Relaxed point defects in ScGa7N8 (Cm)

Each is one defect in a periodic cell, named by the atoms that it adds and removes. Nearby atoms may have rearranged, and its site needn't be the most stable one. Unless it was free, the lattice is the bulk crystal's, which may come from another functional.

One interstitial K atom (Ga28KN32Sc4, charge +1), loosely relaxed in r2SCAN:
65
Lattice="-5.2125 6.4452 5.5856 5.2125 6.4452 -5.5856 -5.2211 6.4452 -5.5887" pbc="T T T"
Ga -0.075 11.245 -8.431
N -0.813 9.632 -7.6
Ga -2.521 12.907 -7.481
N -0.57 12.9 -7.464
Ga 2.577 9.67 -7.377
Ga -2.745 9.703 -7.196
Sc -5.106 6.585 -5.661
Sc -0.059 9.705 -5.643
Sc -5.05 12.791 -5.633
N -3.019 12.947 -5.617
N -3.128 16.123 -5.611
Ga -5.073 16.237 -5.603
Ga -0.011 6.473 -5.55
N 1.952 6.458 -5.534
Ga -5.199 9.691 -5.516
N 1.999 9.676 -5.538
N -3.068 6.352 -5.302
N -3.201 9.809 -5.333
N -5.666 14.559 -4.825
N -5.838 17.738 -4.674
N -0.638 8.041 -4.625
N -5.877 8.148 -4.59
Ga -2.575 8.081 -4.592
Ga 2.615 8.078 -4.626
N -5.899 11.258 -4.597
Ga -2.508 11.426 -4.584
N -0.575 11.401 -4.612
Ga -2.531 14.526 -4.628
Ga -5.223 14.53 -2.864
N -3.331 4.692 -2.819
N 1.967 4.813 -2.757
Ga 0.003 4.869 -2.764
Ga -5.207 8.098 -2.793
Ga 0.04 8.086 -2.843
N 1.981 8.056 -2.778
Ga -5.289 11.319 -2.796
N -3.339 11.426 -2.833
Ga 0.014 11.355 -2.787
N -3.269 14.541 -2.787
N -3.23 8.106 -2.736
Ga -2.721 6.296 -2.086
Ga -2.613 9.887 -2.06
N -0.753 6.553 -1.916
Ga -7.811 9.687 -1.907
N -5.88 9.696 -1.938
N -0.619 9.671 -1.879
N -0.825 12.837 -1.907
N -5.883 12.947 -1.857
N -0.705 3.34 -1.777
Ga -2.712 12.932 -1.818
Ga -7.83 12.845 -1.572
Ga -1.963 8.054 -0.505
N -3.164 6.422 -0.19
N -3.06 9.696 -0.19
Ga -5.153 6.503 -0.001
Sc -5.145 9.683 -0.023
Ga -2.598 4.861 0.923
Ga -2.548 11.267 0.913
Ga -7.724 11.183 1.016
N -5.788 11.333 1.008
N -5.757 8.045 1.061
K -2.842 8.026 1.774
N -3.238 4.92 2.831
Ga -5.406 8.073 2.99
N -3.736 8.001 3.926

One interstitial K atom (Ga28KN32Sc4, charge -1), loosely relaxed in r2SCAN:
65
Lattice="-5.2125 6.4452 5.5856 5.2125 6.4452 -5.5856 -5.2211 6.4452 -5.5887" pbc="T T T"
Ga 0 11.309 -8.371
Ga -2.634 12.887 -7.491
N -0.698 12.925 -7.519
N -0.667 9.71 -7.406
Ga -2.749 9.681 -7.247
N -3.147 12.819 -5.653
N -2.978 16.233 -5.698
Sc -5.147 6.51 -5.6
N -3.088 6.469 -5.561
Ga -0.029 6.505 -5.555
N 1.941 6.523 -5.58
N 2.123 9.616 -5.557
Ga -0.308 12.823 -5.6
Ga -4.936 16.261 -5.648
Ga -5.27 9.71 -5.534
Sc 0.068 9.766 -5.524
N -3.307 9.676 -5.438
N -5.857 17.745 -4.657
N -5.873 8.134 -4.608
Ga -2.582 8.067 -4.6
N -0.652 8.065 -4.602
Ga 2.634 8.056 -4.617
N -5.888 11.28 -4.6
Ga -2.681 11.305 -4.583
Ga -2.817 14.495 -4.628
N -0.781 11.311 -4.518
N -4.868 14.703 -4.539
N -3.255 4.752 -2.871
N 1.973 4.821 -2.798
Ga 0.02 4.872 -2.764
Ga -5.21 8.083 -2.805
N -3.251 8.052 -2.764
Ga -0.033 8.062 -2.778
N 1.927 8.059 -2.792
Ga -5.217 11.306 -2.782
N -3.278 11.296 -2.753
Ga -0.015 11.305 -2.772
Ga -4.961 14.535 -2.618
N -3.055 14.501 -2.624
Ga -2.664 6.361 -1.964
Ga -7.797 9.694 -1.984
N -5.886 9.685 -2.021
N -0.719 6.456 -1.938
Ga -7.799 12.935 -1.869
N -5.818 12.937 -1.856
N -0.677 12.858 -1.893
Ga -2.522 3.251 -1.817
N -0.589 3.274 -1.833
Ga -2.606 9.679 -1.83
N -0.603 9.678 -1.816
Ga -2.578 12.855 -1.823
N -3.653 5.92 -0.291
N -3.386 9.787 -0.112
Sc -0.069 6.565 0.033
Sc -5.414 9.67 -0.013
Ga -2.904 7.47 0.476
Ga -2.602 4.785 0.94
Ga -7.729 11.338 0.936
Ga -2.731 11.386 0.856
N -5.951 7.957 1
N -5.812 11.409 1.013
K -1.74 9.218 1.642
N -3.259 4.878 2.774
Ga -5.285 8.039 2.813
N -3.398 8.051 3.032

One interstitial K atom (Ga28KN32Sc4, atomic moments summing to 0.8 μB), loosely relaxed in r2SCAN:
65
Lattice="-5.2125 6.4452 5.5856 5.2125 6.4452 -5.5856 -5.2211 6.4452 -5.5887" pbc="T T T"
Ga -0.06 11.256 -8.421
N -0.792 9.643 -7.575
Ga -2.536 12.904 -7.476
N -0.588 12.908 -7.466
Ga 2.585 9.686 -7.375
Ga -2.728 9.709 -7.198
Sc -5.108 6.577 -5.66
Sc -5.084 12.815 -5.656
Sc -0.059 9.71 -5.618
N -3.044 12.949 -5.609
N -3.131 16.122 -5.605
Ga -5.084 16.229 -5.61
Ga -0.013 6.465 -5.541
N 1.95 6.469 -5.532
Ga -5.2 9.693 -5.526
N 1.999 9.678 -5.538
N -3.07 6.337 -5.324
N -3.207 9.817 -5.347
N -5.65 14.568 -4.762
N -5.832 17.738 -4.666
N -0.65 8.035 -4.621
N -5.9 8.148 -4.616
Ga -2.594 8.075 -4.623
Ga 2.601 8.081 -4.626
N -5.892 11.262 -4.604
Ga -2.527 11.425 -4.573
N -0.6 11.408 -4.614
Ga -2.54 14.524 -4.621
N -3.315 4.727 -2.799
Ga 0.034 4.837 -2.792
N 1.996 4.8 -2.763
Ga -5.228 8.095 -2.821
N -3.281 8.101 -2.816
Ga 0.011 8.075 -2.818
N 1.967 8.058 -2.776
Ga -5.275 11.315 -2.8
N -3.325 11.396 -2.81
Ga 0.031 11.372 -2.803
Ga -5.205 14.535 -2.84
N -3.25 14.543 -2.77
Ga -2.68 6.355 -2.064
N -0.692 6.46 -1.978
N -5.893 9.692 -1.958
Ga -2.594 9.824 -2.041
Ga -7.822 9.691 -1.908
N -0.574 9.729 -1.911
N -0.818 12.839 -1.905
N -5.869 12.942 -1.85
N -0.698 3.327 -1.784
Ga -2.706 12.921 -1.813
Ga -7.817 12.839 -1.58
Ga -1.964 8.081 -0.456
N -3.191 6.393 -0.166
N -3.096 9.748 -0.158
Ga -5.158 6.496 -0.005
Sc -5.158 9.674 -0.038
Ga -2.597 4.862 0.92
Ga -2.552 11.279 0.916
Ga -7.726 11.185 1.027
N -5.795 11.317 0.986
N -5.763 8.038 1.065
K -2.851 8.028 1.78
N -3.22 4.931 2.821
Ga -5.406 8.069 2.993
N -3.724 8.002 3.927
